Relaxed structures from a DFT study of these cases:
- HCOOH adsorbed on amorphous SiO2 with 4.1 OH per nm²
- the reaction OH* + HCOOH → O2CH* + H2O on amorphous SiO2 with 4.1 OH per nm²
- the reaction HCOOH → O2CH* + H* (by O-H scission, opening one of the surface's Si-O bonds) on amorphous SiO2 with 4.1 OH per nm²

They can include metastable forms and reference structures, such as a clean host or a free molecule. Learned potentials proposed many of the starting structures, and made any amorphous part.

A slab (CH14O62Si29), relaxed in r2SCAN+rVV10 with the first 34 atoms held:
106
Lattice="12.0481 0 0 -0.1842 12.0409 0 0 0 27.5" pbc="T T F"
H 6.495 8.504 6
H 1.397 2.37 6.221
H 5.891 4.253 6.189
H 11.44 11.547 6.236
O 0.269 11.59 6.618
O 0.771 2.226 6.933
O 8.161 3.645 7.092
H 10.634 4.226 7.212
Si 6.606 3.958 7.436
Si 6.571 8.685 7.449
Si 0.771 0.764 7.654
O 7.192 10.182 7.744
H 2.94 4.14 7.884
Si 9.444 3.98 8.027
O 5.941 2.668 8.148
O 7.549 7.546 8.092
O 5.076 8.57 8.086
O 2.237 0.405 8.21
O 6.488 5.182 8.481
O 9.145 0.083 8.704
O 11.695 0.874 8.784
O 9.067 5.368 8.81
O 3.884 10.753 8.875
O 9.703 2.679 8.951
Si 7.654 6.183 8.968
Si 7.948 10.878 9
Si 3.326 0.06 9.346
Si 10.2 1.178 9.301
Si 4.285 9.267 9.312
O 8.806 9.659 9.647
O 2.968 8.441 9.835
O 6.863 11.426 10.101
O 5.329 9.28 10.562
O 2.308 11.819 10.685
Si 3.018 4.298 9.33
O 3.016 5.894 9.456
O 4.47 1.165 9.661
Si 5.367 2.515 9.67
O 4.386 3.748 9.989
O 1.811 3.601 10.163
O 7.327 6.419 10.536
Si 2.857 7.019 10.574
O 6.531 2.622 10.808
O 10.357 1.096 10.901
Si 9.203 9.473 11.213
O 1.419 6.772 11.289
O 10.69 10.001 11.491
O 11.735 3.277 11.559
O 4.144 7.026 11.573
Si 1.303 3.312 11.674
O 9.011 7.96 11.709
Si 7.112 11.491 11.705
O 9.046 3.182 11.774
Si 10.454 2.364 11.912
Si 4.97 8.398 11.911
O 7.973 0.862 12.033
Si 7.612 2.435 12.007
Si 7.666 7.081 11.965
Si 2.022 0.28 12.145
O 8.189 10.365 12.103
O 1.956 1.916 12.225
O 0.345 11.786 12.393
O 6.419 7.999 12.485
O 1.698 4.562 12.667
O 5.874 11.325 12.731
Si 1.185 6.118 12.76
Si 11.442 10.561 12.804
O 3.98 9.246 12.858
O 7.95 6.049 13.166
O 0.25 9.302 13.34
O 2.789 11.613 13.25
O 10.724 1.815 13.401
O 11.724 6.141 13.363
O 7.134 2.759 13.517
O 1.978 7.168 13.728
O 10.381 11.2 13.882
Si 3.384 10.274 13.957
Si 1.182 8.453 14.37
Si 5.961 11.281 14.385
Si 10.296 0.668 14.454
H 8.026 10.408 14.52
Si 8.253 6.465 14.726
O 9.708 7.211 14.739
O 8.758 0.949 14.818
Si 7.39 1.861 14.875
Si 11.196 6.614 14.854
O 2.286 9.508 14.88
O 7.138 10.264 14.867
O 4.582 10.679 14.941
O 6.237 0.735 14.954
H 7.031 8.33 15.146
H 2.597 3.221 15.407
O 7.111 7.389 15.361
O 0.153 7.776 15.423
O 1.84 1.371 15.46
H 0.964 0.93 15.607
C 1.679 2.663 15.619
O 8.389 5.112 15.62
O 11.257 0.791 15.77
H 11.805 4.674 15.918
H 9.304 4.973 15.929
O 11.103 5.351 15.862
O 0.635 3.19 15.966
H 7.585 3.714 16.059
H 11.299 1.682 16.154
O 7.323 2.777 16.176

A slab (CH14O62Si29), relaxed in r2SCAN+rVV10 with the first 34 atoms held:
106
Lattice="12.0481 0 0 -0.1842 12.0409 0 0 0 27.5" pbc="T T F"
H 6.495 8.504 6
H 1.397 2.37 6.221
H 5.891 4.253 6.189
H 11.44 11.547 6.236
O 0.269 11.59 6.618
O 0.771 2.226 6.933
O 8.161 3.645 7.092
H 10.634 4.226 7.212
Si 6.606 3.958 7.436
Si 6.571 8.685 7.449
Si 0.771 0.764 7.654
O 7.192 10.182 7.744
H 2.94 4.14 7.884
Si 9.444 3.98 8.027
O 5.941 2.668 8.148
O 7.549 7.546 8.092
O 5.076 8.57 8.086
O 2.237 0.405 8.21
O 6.488 5.182 8.481
O 9.145 0.083 8.704
O 11.695 0.874 8.784
O 9.067 5.368 8.81
O 3.884 10.753 8.875
O 9.703 2.679 8.951
Si 7.654 6.183 8.968
Si 7.948 10.878 9
Si 3.326 0.06 9.346
Si 10.2 1.178 9.301
Si 4.285 9.267 9.312
O 8.806 9.659 9.647
O 2.968 8.441 9.835
O 6.863 11.426 10.101
O 5.329 9.28 10.562
O 2.308 11.819 10.685
Si 3.018 4.298 9.33
O 3.016 5.894 9.456
O 4.471 1.165 9.661
Si 5.367 2.514 9.669
O 4.386 3.747 9.989
O 1.81 3.602 10.162
O 7.326 6.419 10.535
Si 2.857 7.019 10.574
O 6.533 2.621 10.807
O 10.356 1.095 10.902
Si 9.203 9.473 11.213
O 1.419 6.773 11.289
O 10.69 10.002 11.49
O 11.735 3.275 11.56
O 4.145 7.026 11.573
Si 1.303 3.312 11.674
O 9.011 7.96 11.709
Si 7.111 11.49 11.705
O 9.047 3.179 11.779
Si 10.455 2.361 11.915
Si 4.97 8.398 11.911
O 7.972 0.862 12.035
Si 7.612 2.434 12.008
Si 7.666 7.081 11.964
Si 2.023 0.28 12.146
O 8.189 10.364 12.103
O 1.958 1.917 12.223
O 0.345 11.788 12.393
O 6.42 8 12.485
O 1.696 4.563 12.667
O 5.872 11.324 12.73
Si 1.184 6.119 12.76
Si 11.443 10.563 12.803
O 3.98 9.245 12.858
O 7.949 6.047 13.165
O 2.79 11.612 13.249
O 0.251 9.304 13.339
O 10.728 1.811 13.403
O 11.722 6.143 13.361
O 7.127 2.76 13.516
O 1.977 7.168 13.728
O 10.379 11.201 13.88
Si 3.383 10.273 13.958
Si 1.181 8.453 14.369
Si 5.961 11.279 14.383
Si 10.292 0.667 14.455
H 8.018 10.386 14.481
Si 8.252 6.462 14.725
O 9.705 7.211 14.738
O 8.757 0.959 14.819
Si 7.383 1.864 14.875
Si 11.194 6.615 14.853
O 2.285 9.508 14.88
O 7.141 10.263 14.861
O 4.582 10.677 14.942
O 6.236 0.732 14.952
H 7.027 8.324 15.149
H 2.596 3.214 15.342
O 1.819 1.374 15.431
O 7.107 7.382 15.362
O 0.149 7.778 15.421
H 0.94 0.946 15.601
C 1.677 2.669 15.581
O 8.389 5.108 15.617
O 11.246 0.777 15.779
O 0.647 3.21 15.946
H 11.807 4.675 15.908
H 9.305 4.97 15.924
O 11.102 5.352 15.859
H 7.575 3.716 16.059
H 11.243 1.645 16.208
O 7.31 2.78 16.175

A slab (CH14O62Si29), relaxed in r2SCAN+rVV10 with the first 34 atoms held:
106
Lattice="12.0481 0 0 -0.1842 12.0409 0 0 0 27.5" pbc="T T F"
H 6.495 8.504 6
H 1.397 2.37 6.221
H 5.891 4.253 6.189
H 11.44 11.547 6.236
O 0.269 11.59 6.618
O 0.771 2.226 6.933
O 8.161 3.645 7.092
H 10.634 4.226 7.212
Si 6.606 3.958 7.436
Si 6.571 8.685 7.449
Si 0.771 0.764 7.654
O 7.192 10.182 7.744
H 2.94 4.14 7.884
Si 9.444 3.98 8.027
O 5.941 2.668 8.148
O 7.549 7.546 8.092
O 5.076 8.57 8.086
O 2.237 0.405 8.21
O 6.488 5.182 8.481
O 9.145 0.083 8.704
O 11.695 0.874 8.784
O 9.067 5.368 8.81
O 3.884 10.753 8.875
O 9.703 2.679 8.951
Si 7.654 6.183 8.968
Si 7.948 10.878 9
Si 3.326 0.06 9.346
Si 10.2 1.178 9.301
Si 4.285 9.267 9.312
O 8.806 9.659 9.647
O 2.968 8.441 9.835
O 6.863 11.426 10.101
O 5.329 9.28 10.562
O 2.308 11.819 10.685
Si 3.022 4.294 9.329
O 3.019 5.89 9.456
O 4.468 1.165 9.661
Si 5.367 2.513 9.668
O 4.39 3.748 9.99
O 1.818 3.583 10.154
O 7.32 6.418 10.536
Si 2.853 7.018 10.569
O 6.529 2.612 10.808
O 10.353 1.098 10.901
Si 9.196 9.47 11.216
O 1.409 6.773 11.269
O 11.731 3.283 11.535
O 10.679 9.998 11.509
O 4.134 7.029 11.578
Si 1.297 3.311 11.665
O 9.003 7.956 11.711
Si 7.109 11.489 11.705
O 9.039 3.186 11.757
Si 10.45 2.374 11.905
Si 4.964 8.4 11.911
O 7.971 0.858 12.043
Si 7.614 2.431 12.004
Si 7.659 7.078 11.967
Si 2.002 0.276 12.141
O 8.171 10.352 12.101
O 1.945 1.915 12.236
O 0.328 11.782 12.382
O 6.407 7.989 12.493
O 1.703 4.567 12.644
Si 1.184 6.121 12.743
O 5.863 11.325 12.723
O 3.972 9.263 12.845
Si 11.407 10.58 12.829
O 7.951 6.041 13.164
O 11.724 6.131 13.345
O 2.763 11.633 13.275
O 10.717 1.852 13.396
O 0.21 9.325 13.389
O 7.13 2.764 13.511
O 1.968 7.187 13.699
O 10.331 11.241 13.871
Si 3.371 10.276 13.955
Si 1.167 8.454 14.374
Si 5.959 11.279 14.375
Si 10.327 0.719 14.484
H 8.03 10.427 14.544
Si 8.269 6.429 14.726
Si 11.216 6.576 14.849
O 9.724 7.168 14.757
O 6.237 0.736 14.937
O 8.776 1.003 14.854
Si 7.389 1.869 14.875
O 2.285 9.499 14.879
O 7.134 10.265 14.863
O 4.572 10.69 14.934
H 7.039 8.282 15.161
H 2.494 1.948 15.434
H 3.835 3.631 15.435
O 7.128 7.343 15.381
O 0.165 7.736 15.429
C 2.068 2.954 15.561
O 2.93 3.954 15.552
O 8.407 5.061 15.601
O 11.315 0.834 15.746
O 0.882 3.15 15.706
H 11.799 1.669 15.849
H 11.86 4.62 15.828
O 11.145 5.282 15.824
H 9.323 4.904 15.895
H 7.545 3.71 16.071
O 7.196 2.799 16.159

A slab (CH14O62Si29), relaxed in r2SCAN+rVV10 with the first 34 atoms held:
106
Lattice="12.0481 0 0 -0.1842 12.0409 0 0 0 27.5" pbc="T T F"
H 6.495 8.504 6
H 1.397 2.37 6.221
H 5.891 4.253 6.189
H 11.44 11.547 6.236
O 0.269 11.59 6.618
O 0.771 2.226 6.933
O 8.161 3.645 7.092
H 10.634 4.226 7.212
Si 6.606 3.958 7.436
Si 6.571 8.685 7.449
Si 0.771 0.764 7.654
O 7.192 10.182 7.744
H 2.94 4.14 7.884
Si 9.444 3.98 8.027
O 5.941 2.668 8.148
O 7.549 7.546 8.092
O 5.076 8.57 8.086
O 2.237 0.405 8.21
O 6.488 5.182 8.481
O 9.145 0.083 8.704
O 11.695 0.874 8.784
O 9.067 5.368 8.81
O 3.884 10.753 8.875
O 9.703 2.679 8.951
Si 7.654 6.183 8.968
Si 7.948 10.878 9
Si 3.326 0.06 9.346
Si 10.2 1.178 9.301
Si 4.285 9.267 9.312
O 8.806 9.659 9.647
O 2.968 8.441 9.835
O 6.863 11.426 10.101
O 5.329 9.28 10.562
O 2.308 11.819 10.685
Si 3.023 4.295 9.329
O 3.025 5.891 9.453
O 4.468 1.165 9.66
Si 5.367 2.512 9.668
O 4.391 3.747 9.99
O 1.818 3.587 10.155
O 7.321 6.418 10.536
Si 2.855 7.017 10.567
O 6.529 2.61 10.806
O 10.352 1.099 10.901
Si 9.195 9.471 11.216
O 1.41 6.77 11.263
O 11.732 3.284 11.534
O 10.676 10.002 11.513
O 4.135 7.028 11.576
Si 1.298 3.313 11.666
O 9.003 7.956 11.712
Si 7.108 11.488 11.705
O 9.037 3.187 11.753
Si 10.449 2.376 11.903
Si 4.964 8.399 11.911
O 7.968 0.857 12.049
Si 7.613 2.432 12.003
Si 7.66 7.077 11.967
Si 2.001 0.277 12.14
O 8.169 10.351 12.101
O 1.945 1.916 12.234
O 0.326 11.785 12.384
O 6.408 7.988 12.494
O 1.703 4.569 12.645
Si 1.184 6.122 12.738
O 5.86 11.32 12.721
O 3.971 9.261 12.845
Si 11.402 10.587 12.834
O 7.953 6.039 13.163
O 11.723 6.134 13.337
O 2.761 11.631 13.274
O 10.712 1.859 13.396
O 0.201 9.331 13.398
O 7.129 2.768 13.509
O 1.964 7.192 13.692
O 10.325 11.251 13.874
Si 3.369 10.274 13.954
Si 1.163 8.455 14.374
Si 5.958 11.275 14.372
Si 10.323 0.73 14.488
H 8.03 10.428 14.549
Si 8.271 6.417 14.726
Si 11.219 6.568 14.846
O 9.726 7.155 14.764
O 6.234 0.734 14.928
O 8.775 1.019 14.867
Si 7.38 1.874 14.874
O 2.282 9.499 14.878
O 7.132 10.264 14.863
O 4.57 10.689 14.933
H 7.034 8.266 15.16
O 7.129 7.329 15.386
O 0.166 7.729 15.428
H 2.511 1.876 15.496
H 3.908 3.51 15.53
C 2.114 2.897 15.587
O 3.01 3.866 15.594
O 8.408 5.046 15.595
O 11.316 0.849 15.746
O 0.93 3.133 15.681
H 11.819 1.676 15.829
H 11.881 4.612 15.808
O 11.16 5.266 15.812
H 9.322 4.884 15.888
H 7.519 3.709 16.077
O 7.157 2.802 16.156

A slab (CH14O62Si29), relaxed in r2SCAN+rVV10 with the first 34 atoms held:
106
Lattice="12.0481 0 0 -0.1842 12.0409 0 0 0 27.5" pbc="T T F"
H 6.495 8.504 6
H 1.397 2.37 6.221
H 5.891 4.253 6.189
H 11.44 11.547 6.236
O 0.269 11.59 6.618
O 0.771 2.226 6.933
O 8.161 3.645 7.092
H 10.634 4.226 7.212
Si 6.606 3.958 7.436
Si 6.571 8.685 7.449
Si 0.771 0.764 7.654
O 7.192 10.182 7.744
H 2.94 4.14 7.884
Si 9.444 3.98 8.027
O 5.941 2.668 8.148
O 7.549 7.546 8.092
O 5.076 8.57 8.086
O 2.237 0.405 8.21
O 6.488 5.182 8.481
O 9.145 0.083 8.704
O 11.695 0.874 8.784
O 9.067 5.368 8.81
O 3.884 10.753 8.875
O 9.703 2.679 8.951
Si 7.654 6.183 8.968
Si 7.948 10.878 9
Si 3.326 0.06 9.346
Si 10.2 1.178 9.301
Si 4.285 9.267 9.312
O 8.806 9.659 9.647
O 2.968 8.441 9.835
O 6.863 11.426 10.101
O 5.329 9.28 10.562
O 2.308 11.819 10.685
Si 3.016 4.293 9.328
O 3.006 5.888 9.461
O 4.472 1.164 9.661
Si 5.366 2.515 9.669
O 4.385 3.747 9.99
O 1.806 3.575 10.138
O 7.322 6.42 10.534
Si 2.85 7.019 10.573
O 6.533 2.62 10.805
O 10.353 1.097 10.903
Si 9.197 9.472 11.215
O 1.409 6.787 11.281
O 10.68 10.003 11.502
O 11.736 3.277 11.553
O 4.139 7.025 11.571
Si 1.306 3.308 11.657
O 9.002 7.959 11.713
Si 7.105 11.49 11.704
O 9.045 3.178 11.786
Si 10.458 2.366 11.912
Si 4.963 8.398 11.911
O 7.968 0.86 12.039
Si 7.609 2.433 12.007
Si 7.658 7.079 11.966
Si 2.017 0.278 12.145
O 8.178 10.361 12.106
O 1.955 1.914 12.216
O 0.339 11.784 12.386
O 6.411 7.996 12.49
O 1.718 4.57 12.619
Si 1.188 6.114 12.749
O 5.862 11.326 12.724
Si 11.431 10.57 12.815
O 3.972 9.248 12.855
O 7.941 6.039 13.161
O 11.726 6.124 13.348
O 2.777 11.612 13.257
O 10.735 1.823 13.405
O 0.223 9.31 13.371
O 7.116 2.758 13.514
O 1.972 7.173 13.713
O 10.366 11.227 13.881
Si 3.368 10.267 13.96
Si 1.169 8.441 14.374
H 7.988 10.36 14.413
Si 5.945 11.276 14.377
Si 10.27 0.697 14.452
Si 8.256 6.434 14.722
O 9.71 7.177 14.737
O 8.731 0.953 14.82
Si 11.199 6.575 14.844
O 6.211 0.731 14.948
Si 7.358 1.862 14.873
O 2.276 9.495 14.883
O 7.134 10.268 14.852
O 4.57 10.672 14.942
H 7.017 8.287 15.146
H 3.12 3.074 15.164
O 1.746 1.656 15.445
C 2.062 2.933 15.417
O 7.117 7.352 15.377
O 0.149 7.74 15.423
O 1.308 3.856 15.637
O 8.393 5.073 15.604
H 0.788 1.532 15.653
O 11.205 0.934 15.778
O 11.1 5.289 15.825
H 11.855 4.668 15.853
H 9.316 4.912 15.881
H 7.563 3.703 16.066
O 7.279 2.771 16.178
H 10.836 0.725 16.638

A slab (CH14O62Si29), relaxed in r2SCAN+rVV10 with the first 34 atoms held:
106
Lattice="12.0481 0 0 -0.1842 12.0409 0 0 0 27.5" pbc="T T F"
H 6.495 8.504 6
H 1.397 2.37 6.221
H 5.891 4.253 6.189
H 11.44 11.547 6.236
O 0.269 11.59 6.618
O 0.771 2.226 6.933
O 8.161 3.645 7.092
H 10.634 4.226 7.212
Si 6.606 3.958 7.436
Si 6.571 8.685 7.449
Si 0.771 0.764 7.654
O 7.192 10.182 7.744
H 2.94 4.14 7.884
Si 9.444 3.98 8.027
O 5.941 2.668 8.148
O 7.549 7.546 8.092
O 5.076 8.57 8.086
O 2.237 0.405 8.21
O 6.488 5.182 8.481
O 9.145 0.083 8.704
O 11.695 0.874 8.784
O 9.067 5.368 8.81
O 3.884 10.753 8.875
O 9.703 2.679 8.951
Si 7.654 6.183 8.968
Si 7.948 10.878 9
Si 3.326 0.06 9.346
Si 10.2 1.178 9.301
Si 4.285 9.267 9.312
O 8.806 9.659 9.647
O 2.968 8.441 9.835
O 6.863 11.426 10.101
O 5.329 9.28 10.562
O 2.308 11.819 10.685
Si 3.019 4.3 9.328
O 3.036 5.897 9.449
O 4.473 1.162 9.659
Si 5.366 2.513 9.67
O 4.383 3.744 9.99
O 1.804 3.616 10.156
O 7.319 6.427 10.533
Si 2.848 7.018 10.566
O 6.526 2.618 10.813
O 10.346 1.101 10.903
O 1.396 6.771 11.248
Si 9.199 9.477 11.214
O 11.726 3.284 11.543
O 10.678 10.02 11.487
O 4.126 7.029 11.582
Si 1.294 3.329 11.67
O 9.002 7.964 11.722
Si 7.105 11.487 11.705
O 9.035 3.181 11.78
Si 10.45 2.371 11.914
Si 4.956 8.401 11.911
O 7.962 0.857 12.044
Si 7.605 2.429 12.015
Si 7.658 7.082 11.961
Si 2.014 0.3 12.138
O 8.174 10.355 12.105
O 1.959 1.934 12.207
O 0.33 11.819 12.365
O 6.4 7.977 12.502
O 1.677 4.592 12.647
Si 1.16 6.142 12.733
O 5.866 11.306 12.726
O 3.968 9.264 12.847
Si 11.424 10.605 12.796
O 7.958 6.019 13.139
O 11.697 6.182 13.338
O 0.235 9.351 13.333
O 2.772 11.64 13.26
O 10.723 1.845 13.406
O 7.119 2.75 13.527
O 1.948 7.226 13.663
O 10.358 11.238 13.869
Si 3.368 10.289 13.951
Si 1.168 8.489 14.347
Si 5.96 11.245 14.377
Si 10.313 0.713 14.475
H 7.996 10.325 14.45
Si 8.28 6.343 14.705
O 8.761 0.968 14.833
Si 11.218 6.629 14.849
O 9.69 7.151 14.783
O 7.126 10.207 14.85
O 6.244 0.694 14.95
Si 7.375 1.839 14.88
O 2.271 9.532 14.875
O 4.573 10.665 14.939
H 6.968 8.115 15.186
O 7.054 7.168 15.381
O 0.129 7.825 15.401
H 4.156 4.592 15.516
O 8.474 4.965 15.544
O 11.283 0.944 15.746
C 3.48 5.437 15.732
H 5.049 6.548 15.691
O 4.085 6.62 15.825
H 9.383 4.827 15.863
O 2.291 5.313 15.873
O 11.222 5.35 15.853
H 7.586 3.644 16.102
H 0.04 4.992 16.092
O 7.223 2.743 16.188
H 11.266 0.324 16.476

A slab (CH12O61Si29), relaxed in r2SCAN+rVV10 with the first 34 atoms held:
103
Lattice="12.0481 0 0 -0.1842 12.0409 0 0 0 27.5" pbc="T T F"
H 6.495 8.504 6
H 1.397 2.37 6.221
H 5.891 4.253 6.189
H 11.44 11.547 6.235
O 0.269 11.591 6.618
O 0.771 2.226 6.933
O 8.161 3.645 7.092
H 10.633 4.226 7.212
Si 6.606 3.958 7.436
Si 6.571 8.685 7.449
Si 0.771 0.764 7.654
O 7.192 10.182 7.743
H 2.94 4.14 7.884
Si 9.444 3.98 8.027
O 5.941 2.668 8.148
O 7.549 7.546 8.092
O 5.076 8.57 8.086
O 2.237 0.405 8.21
O 6.488 5.182 8.481
O 9.145 0.083 8.704
O 11.695 0.874 8.784
O 9.067 5.368 8.81
O 3.884 10.753 8.875
O 9.703 2.679 8.951
Si 7.654 6.183 8.968
Si 7.948 10.878 9
Si 3.326 0.06 9.347
Si 10.2 1.178 9.301
Si 4.285 9.267 9.312
O 8.806 9.659 9.647
O 2.968 8.441 9.835
O 6.863 11.426 10.101
O 5.329 9.28 10.562
O 2.308 11.819 10.685
Si 3.009 4.295 9.331
O 3.007 5.891 9.46
O 4.471 1.165 9.663
Si 5.363 2.517 9.664
O 4.376 3.744 9.988
O 1.799 3.598 10.162
O 7.324 6.417 10.538
Si 2.856 7.021 10.574
O 6.544 2.645 10.779
O 10.356 1.099 10.906
Si 9.217 9.466 11.204
O 1.416 6.785 11.288
O 10.721 9.965 11.453
O 11.735 3.273 11.586
O 4.142 7.028 11.574
Si 1.306 3.311 11.68
O 9.012 7.955 11.705
Si 7.125 11.475 11.714
O 9.052 3.172 11.815
Si 10.461 2.353 11.935
Si 4.965 8.404 11.911
O 7.946 0.871 12.017
Si 7.599 2.443 11.992
Si 7.661 7.09 11.965
Si 2.023 0.282 12.143
O 8.226 10.375 12.087
O 1.957 1.915 12.224
O 0.351 11.771 12.367
O 6.414 8.01 12.484
O 1.705 4.57 12.657
Si 1.195 6.121 12.755
O 3.961 9.258 12.839
Si 11.448 10.546 12.769
O 5.919 11.274 12.777
O 7.94 6.069 13.18
O 0.247 9.296 13.341
O 2.784 11.634 13.268
O 10.748 1.792 13.428
O 11.734 6.139 13.367
O 7.06 2.784 13.479
O 1.986 7.168 13.727
O 10.366 11.19 13.813
Si 3.385 10.283 13.951
Si 10.204 0.626 14.394
Si 1.193 8.456 14.363
Si 5.975 11.289 14.433
O 8.673 0.964 14.709
Si 8.244 6.51 14.73
O 9.723 7.203 14.746
Si 7.322 1.892 14.833
Si 11.21 6.625 14.847
O 2.287 9.514 14.877
O 4.583 10.665 14.939
O 6.174 0.766 14.959
O 7.168 10.343 14.992
H 7.125 8.438 15.156
O 7.138 7.486 15.347
O 0.173 7.771 15.428
H 7.933 10.711 15.459
O 8.332 5.166 15.649
O 11.042 0.749 15.842
O 11.114 5.354 15.868
H 7.547 3.744 16.021
H 9.227 4.994 15.98
O 7.318 2.799 16.141
H 11.897 4.848 16.093
O 9.552 11.177 16.711
C 10.458 11.965 16.816
H 11.241 0.051 17.725

A slab (H12O60Si29), relaxed in r2SCAN+rVV10 with the first 34 atoms held:
101
Lattice="12.0481 0 0 -0.1842 12.0409 0 0 0 27.5" pbc="T T F"
H 6.495 8.504 6
H 1.397 2.37 6.221
H 5.891 4.253 6.189
H 11.44 11.547 6.236
O 0.269 11.59 6.618
O 0.771 2.226 6.933
O 8.161 3.645 7.092
H 10.634 4.226 7.212
Si 6.606 3.958 7.436
Si 6.571 8.685 7.449
Si 0.771 0.764 7.654
O 7.192 10.182 7.744
H 2.94 4.14 7.884
Si 9.444 3.98 8.027
O 5.941 2.668 8.148
O 7.549 7.546 8.092
O 5.076 8.57 8.086
O 2.237 0.405 8.21
O 6.488 5.182 8.481
O 9.145 0.083 8.704
O 11.695 0.874 8.784
O 9.067 5.368 8.81
O 3.884 10.753 8.875
O 9.703 2.679 8.951
Si 7.654 6.183 8.968
Si 7.948 10.878 9
Si 3.326 0.06 9.346
Si 10.2 1.178 9.301
Si 4.285 9.267 9.312
O 8.806 9.659 9.647
O 2.968 8.441 9.835
O 6.863 11.426 10.101
O 5.329 9.28 10.562
O 2.308 11.819 10.685
Si 3.016 4.294 9.328
O 3.011 5.892 9.451
O 4.469 1.166 9.659
Si 5.366 2.515 9.668
O 4.384 3.748 9.987
O 1.806 3.599 10.156
O 7.307 6.421 10.534
Si 2.843 7.017 10.563
O 6.535 2.629 10.794
O 10.346 1.093 10.903
Si 9.2 9.478 11.215
O 1.398 6.783 11.267
O 11.726 3.28 11.54
O 10.687 9.989 11.509
O 4.124 7.026 11.574
Si 1.292 3.31 11.667
O 8.995 7.957 11.708
Si 7.105 11.48 11.717
O 9.042 3.176 11.775
Si 10.453 2.361 11.917
Si 4.945 8.403 11.902
Si 7.602 2.44 12.006
Si 7.654 7.085 11.954
Si 2.008 0.282 12.141
O 7.939 0.864 12.051
O 8.177 10.351 12.091
O 1.944 1.917 12.215
O 0.338 11.775 12.368
O 6.379 7.965 12.509
O 1.683 4.574 12.648
Si 1.175 6.125 12.737
Si 11.409 10.59 12.827
O 5.876 11.275 12.75
O 3.961 9.246 12.856
O 7.948 6.045 13.159
O 2.771 11.628 13.264
O 10.743 1.839 13.406
O 11.713 6.141 13.353
O 0.203 9.325 13.395
O 7.104 2.81 13.498
O 1.959 7.184 13.702
O 10.359 11.258 13.875
Si 3.378 10.288 13.957
Si 1.171 8.464 14.369
Si 5.977 11.293 14.412
Si 10.273 0.722 14.477
Si 8.275 6.474 14.698
H 6.344 7.544 14.712
O 8.738 1.06 14.816
Si 11.215 6.602 14.848
O 9.724 7.198 14.777
O 6.196 0.774 14.908
Si 7.343 1.905 14.858
O 2.289 9.502 14.88
O 4.581 10.671 14.939
H 7.274 9.521 15.032
O 7.242 10.487 14.982
O 7.165 7.55 15.214
O 0.176 7.741 15.438
O 8.331 5.175 15.67
O 11.223 0.96 15.771
O 11.105 5.308 15.836
H 11.802 4.648 15.872
H 9.233 4.952 15.956
H 7.468 3.748 16.069
O 7.202 2.816 16.163
H 11.065 0.435 16.557

A slab (CH14O62Si29), relaxed in r2SCAN+rVV10 with the first 34 atoms held:
106
Lattice="12.0481 0 0 -0.1842 12.0409 0 0 0 27.5" pbc="T T F"
H 6.495 8.504 6
H 1.397 2.37 6.221
H 5.891 4.253 6.189
H 11.44 11.547 6.236
O 0.269 11.59 6.618
O 0.771 2.226 6.933
O 8.161 3.645 7.092
H 10.634 4.226 7.212
Si 6.606 3.958 7.436
Si 6.571 8.685 7.449
Si 0.771 0.764 7.654
O 7.192 10.182 7.744
H 2.94 4.14 7.884
Si 9.444 3.98 8.027
O 5.941 2.668 8.148
O 7.549 7.546 8.092
O 5.076 8.57 8.086
O 2.237 0.405 8.21
O 6.488 5.182 8.481
O 9.145 0.083 8.704
O 11.695 0.874 8.784
O 9.067 5.368 8.81
O 3.884 10.753 8.875
O 9.703 2.679 8.951
Si 7.654 6.183 8.968
Si 7.948 10.878 9
Si 3.326 0.06 9.346
Si 10.2 1.178 9.301
Si 4.285 9.267 9.312
O 8.806 9.659 9.647
O 2.968 8.441 9.835
O 6.863 11.426 10.101
O 5.329 9.28 10.562
O 2.308 11.819 10.685
Si 2.968 4.284 9.338
O 2.985 5.882 9.47
Si 5.332 2.522 9.636
O 4.468 1.16 9.655
O 4.338 3.731 9.992
O 1.758 3.564 10.159
O 7.353 6.435 10.544
Si 2.868 7.017 10.585
O 6.572 2.662 10.655
O 10.299 1.103 10.913
Si 9.319 9.515 11.182
O 10.893 9.802 11.325
O 1.479 6.733 11.365
O 11.7 3.226 11.634
O 4.174 7.038 11.563
Si 1.274 3.249 11.681
O 9.002 8.039 11.737
Si 7.212 11.553 11.706
O 9.007 3.244 11.772
Si 10.373 2.361 11.938
Si 7.532 2.561 11.936
Si 4.984 8.412 11.904
Si 7.697 7.121 11.957
O 8.456 10.583 12.039
O 7.863 0.993 12.124
Si 1.993 0.218 12.155
O 1.889 1.844 12.224
O 0.345 11.643 12.424
O 6.427 8.006 12.502
O 1.741 4.468 12.666
Si 11.709 10.196 12.676
Si 1.295 6.026 12.819
O 6.017 11.236 12.752
O 4.057 9.26 12.897
O 0.789 9.061 12.955
O 7.999 6.113 13.185
O 6.804 3.104 13.264
O 2.814 11.622 13.261
O 11.83 6.081 13.419
O 10.499 1.813 13.455
O 2.17 6.971 13.83
O 10.748 10.183 13.963
Si 3.48 10.324 13.976
Si 1.43 8.367 14.287
H 10.263 10.961 14.267
Si 6.064 11.479 14.389
H 6.545 7.878 14.551
Si 8.345 6.623 14.701
O 6.251 1 14.756
Si 6.913 2.469 14.764
O 9.833 7.233 14.753
Si 11.331 6.654 14.879
O 2.441 9.469 14.898
O 4.683 10.82 14.921
Si 10.007 1.854 14.973
O 8.498 2.337 15.129
O 7.32 7.823 15.122
H 7.472 9.842 15.072
O 7.364 10.806 15.066
O 0.263 7.887 15.305
O 10.126 0.268 15.485
O 8.208 5.366 15.726
O 11.028 2.771 15.849
O 6.161 3.378 15.848
H 11.43 4.556 15.798
H 6.632 4.198 16.05
O 11.315 5.498 16.006
H 9.029 5.1 16.159
H 11.016 2.518 16.785
C 9.929 11.984 16.789
H 9.889 10.898 16.928
O 10.157 0.754 17.675
